Relaxed structures from a DFT study of CCC adsorbed on Co/Si-terminated CoSi(100)

They can include metastable forms and reference structures, such as a clean host or a free molecule. Learned potentials proposed many of the starting structures, and made any amorphous part.

A slab (C3Co48Si48), relaxed in rev-vdW-DF2 with the first 48 atoms held:
99
Lattice="12.4992 0 0 -3.1248 9.3744 0 0 0 22.5" pbc="T T F"
Co 0 2.219 6
Co 6.25 2.219 6
Co 3.125 5.344 6
Co 9.374 5.344 6
Co 0 8.469 6
Co 6.25 8.469 6
Si 0.983 0 6.055
Si 7.232 0 6.055
Si 4.107 3.125 6.055
Si 10.357 3.125 6.055
Si 0.983 6.25 6.055
Si 7.232 6.25 6.055
Si 4.687 0.58 6.874
Si 10.937 0.58 6.874
Co 2.468 1.562 6.929
Co 8.718 1.562 6.929
Si 1.562 3.704 6.874
Si 7.812 3.704 6.874
Co -0.657 4.687 6.929
Co 5.593 4.687 6.929
Si -1.562 6.829 6.874
Si 4.687 6.829 6.874
Co 2.468 7.812 6.929
Co 8.718 7.812 6.929
Co 4.687 2.468 8.21
Co 10.937 2.468 8.21
Co 1.562 5.593 8.21
Co 7.812 5.593 8.21
Co -1.562 8.718 8.21
Co 4.687 8.718 8.21
Si 0.58 1.562 8.264
Si 6.829 1.562 8.264
Si 3.704 4.687 8.264
Si 9.954 4.687 8.264
Si 0.58 7.812 8.264
Si 6.829 7.812 8.264
Co 5.344 0 9.139
Co 11.594 0 9.139
Si 3.125 0.983 9.084
Si 9.374 0.983 9.084
Co 2.219 3.125 9.139
Co 8.469 3.125 9.139
Si 0 4.107 9.084
Si 6.25 4.107 9.084
Co -0.906 6.25 9.139
Co 5.344 6.25 9.139
Si 3.125 7.232 9.084
Si 9.374 7.232 9.084
Co -0.001 2.223 10.421
Co 6.279 2.201 10.408
Si 4.125 3.097 10.44
Co 3.13 5.331 10.447
Co 9.385 5.342 10.434
Co 0.003 8.467 10.433
Co 6.25 8.466 10.425
Si 0.975 0.011 10.497
Si 10.36 3.14 10.508
Si 0.981 6.25 10.523
Si 7.233 6.265 10.483
Si 4.107 9.369 10.493
Si 4.686 0.556 11.286
Si 10.932 0.577 11.302
Co 8.742 1.545 11.311
Co 2.467 1.556 11.325
Si 1.553 3.688 11.293
Si 7.818 3.7 11.297
Co -0.617 4.683 11.344
Co 5.651 4.668 11.25
Si 4.674 6.827 11.333
Si -1.574 6.85 11.286
Co 8.712 7.802 11.306
Co 2.469 7.774 11.365
Co 4.751 2.464 12.552
Si 3.849 4.558 12.616
Co 7.803 5.632 12.619
Co 4.732 8.75 12.622
Co -1.536 8.773 12.62
Co 10.967 2.496 12.654
Co 1.607 5.509 12.722
Si 0.599 1.566 12.847
Si 6.872 1.58 12.834
Si 9.907 4.745 12.83
Si 0.599 7.849 12.873
Si 6.821 7.772 12.867
Co 5.284 0.079 13.437
Co 2.327 3.068 13.426
Co 8.453 3.094 13.405
Co -0.983 6.287 13.384
Co 8.423 9.34 13.412
Si 9.444 0.946 13.475
Si 3.193 0.965 13.496
Si 6.335 4.049 13.485
Co 5.259 6.122 13.488
Si 9.423 7.241 13.468
Si -0.3 4.117 13.594
Si 3.188 7.554 13.69
C 3.411 5.798 14.191
C 1.247 4.306 14.519
C 2.506 4.756 14.48

A slab (C3Co48Si48), relaxed in rev-vdW-DF2 with the first 48 atoms held:
99
Lattice="12.4992 0 0 -3.1248 9.3744 0 0 0 22.5" pbc="T T F"
Co 0 2.219 6
Co 6.25 2.219 6
Co 3.125 5.344 6
Co 9.374 5.344 6
Co 0 8.469 6
Co 6.25 8.469 6
Si 0.983 0 6.055
Si 7.232 0 6.055
Si 4.107 3.125 6.055
Si 10.357 3.125 6.055
Si 0.983 6.25 6.055
Si 7.232 6.25 6.055
Si 4.687 0.58 6.874
Si 10.937 0.58 6.874
Co 2.468 1.562 6.929
Co 8.718 1.562 6.929
Si 1.562 3.704 6.874
Si 7.812 3.704 6.874
Co -0.657 4.687 6.929
Co 5.593 4.687 6.929
Si -1.562 6.829 6.874
Si 4.687 6.829 6.874
Co 2.468 7.812 6.929
Co 8.718 7.812 6.929
Co 4.687 2.468 8.21
Co 10.937 2.468 8.21
Co 1.562 5.593 8.21
Co 7.812 5.593 8.21
Co -1.562 8.718 8.21
Co 4.687 8.718 8.21
Si 0.58 1.562 8.264
Si 6.829 1.562 8.264
Si 3.704 4.687 8.264
Si 9.954 4.687 8.264
Si 0.58 7.812 8.264
Si 6.829 7.812 8.264
Co 5.344 0 9.139
Co 11.594 0 9.139
Si 3.125 0.983 9.084
Si 9.374 0.983 9.084
Co 2.219 3.125 9.139
Co 8.469 3.125 9.139
Si 0 4.107 9.084
Si 6.25 4.107 9.084
Co -0.906 6.25 9.139
Co 5.344 6.25 9.139
Si 3.125 7.232 9.084
Si 9.374 7.232 9.084
Co -0.003 2.22 10.447
Co 6.249 2.207 10.416
Co 3.139 5.337 10.418
Co 9.383 5.344 10.411
Co 0.02 8.459 10.424
Co 6.263 8.475 10.434
Si 7.233 0.004 10.502
Si 4.104 3.118 10.489
Si 10.358 3.122 10.521
Si 0.987 6.246 10.501
Si 7.228 6.263 10.466
Si -2.136 9.372 10.493
Si 4.698 0.56 11.304
Si 10.945 0.583 11.303
Co 2.489 1.523 11.306
Si 1.581 3.693 11.296
Si 7.779 3.689 11.286
Co 5.596 4.667 11.292
Si -1.537 6.836 11.288
Si 4.686 6.825 11.302
Co 2.492 7.786 11.318
Co 8.74 7.799 11.287
Co 8.726 1.544 11.356
Co -0.626 4.669 11.353
Co 4.74 2.487 12.604
Co 1.625 5.608 12.621
Co 7.82 5.638 12.573
Co -1.502 8.701 12.613
Co 4.723 8.736 12.642
Co 10.983 2.454 12.688
Si 9.904 4.816 12.678
Si 0.658 1.528 12.846
Si 6.86 1.578 12.835
Si 3.75 4.677 12.838
Si 6.882 7.757 12.828
Si 0.605 7.75 12.883
Co 2.283 3.048 13.4
Co 8.463 3.232 13.441
Co 5.328 6.204 13.413
Co 2.213 9.321 13.407
Co 8.5 9.305 13.387
Si 9.457 0.716 13.477
Si 3.238 0.911 13.461
Si 6.315 4.096 13.461
Co -1.021 6.145 13.525
Si 3.206 7.19 13.483
Si 9.421 7.22 13.487
Si 0.317 4.069 13.617
C 10.203 3.482 14.433
C -1.302 4.479 14.447
C 9.787 2.201 14.47
